Relaxed crystal structures

NaC4N3 (P-1), relaxed in r2SCAN:
{"group": "P-1", "cell": {"a": 3.696, "b": 7.666, "c": 9.251, "alpha": 73.89, "beta": 89.87, "gamma": 80.2}, "sites": [["Na", "2i", 0.18, 0.1514, 0.3411], ["C", "2i", 0.2345, 0.2298, 0.9495], ["C", "2i", 0.2508, 0.1826, 0.7004], ["C", "2i", 0.2864, 0.2926, 0.7947], ["C", "2i", 0.3578, 0.4707, 0.7335], ["N", "2i", 0.191, 0.1817, 0.0776], ["N", "2i", 0.2227, 0.0915, 0.6205], ["N", "2i", 0.4153, 0.6199, 0.6841]]}

AgC4N3 (Ima2), relaxed in r2SCAN:
{"group": "Ima2", "cell": {"a": 8.464, "b": 10.568, "c": 5.71}, "sites": [["Ag", "4b", 0.25, 0.174, 0.655], ["C", "4b", 0.25, 0.9005, -0.0193], ["C", "4b", 0.25, -0.014, 0.1675], ["N", "4b", 0.25, 0.0593, 0.3191], ["C", "8c", 0.1061, 0.861, 0.8858], ["N", "8c", 0.9844, 0.8298, 0.8126]]}

TlC4N3 (P-1), relaxed in r2SCAN:
{"group": "P-1", "cell": {"a": 3.937, "b": 8.199, "c": 9.836, "alpha": 77.14, "beta": 82.29, "gamma": 82.19}, "sites": [["Tl", "2i", 0.0013, 0.1821, 0.3543], ["C", "2i", 0.2287, 0.2013, 0.9745], ["C", "2i", 0.3954, 0.1667, 0.7348], ["C", "2i", 0.3641, 0.2638, 0.8365], ["C", "2i", 0.4593, 0.427, 0.798], ["N", "2i", 0.1132, 0.1509, 0.0887], ["N", "2i", 0.4231, 0.0886, 0.6474], ["N", "2i", 0.5364, 0.5636, 0.7637]]}

NaC4N3 (R-3c), relaxed in r2SCAN:
{"group": "R-3c", "cell": {"a": 6.759, "c": 16.946}, "sites": [["Na", "6b", 0, 0, 0], ["C", "6a", 0, 0, 0.25], ["C", "18e", 0.2063, 0, 0.25], ["N", "18e", 0.3785, 0, 0.25]]}

ReC4N3 (R-3c), relaxed in r2SCAN:
{"group": "R-3c", "cell": {"a": 5.853, "c": 16.123}, "sites": [["Re", "6b", 0, 0, 0], ["C", "6a", 0, 0, 0.25], ["C", "18e", 0.2367, 0, 0.25], ["N", "18e", 0.4435, 0, 0.25]]}

TcC4N3 (R-3c), relaxed in r2SCAN:
{"group": "R-3c", "cell": {"a": 5.881, "c": 16.497}, "sites": [["Tc", "6b", 0, 0, 0], ["C", "6a", 0, 0, 0.25], ["C", "18e", 0.2359, 0, 0.25], ["N", "18e", 0.4394, 0, 0.25]]}

NaC4N3 (Pmmn), relaxed in r2SCAN:
{"group": "Pmmn", "origin": 2, "cell": {"a": 3.672, "b": 7.753, "c": 9.424}, "sites": [["Na", "2a", 0.25, 0.25, 0.3242], ["C", "2a", 0.25, 0.25, 0.8003], ["C", "2a", 0.25, 0.25, 0.9493], ["N", "2a", 0.25, 0.25, 0.0722], ["C", "4e", 0.25, 0.4055, 0.7261], ["N", "4e", 0.25, 0.5354, 0.6642]]}
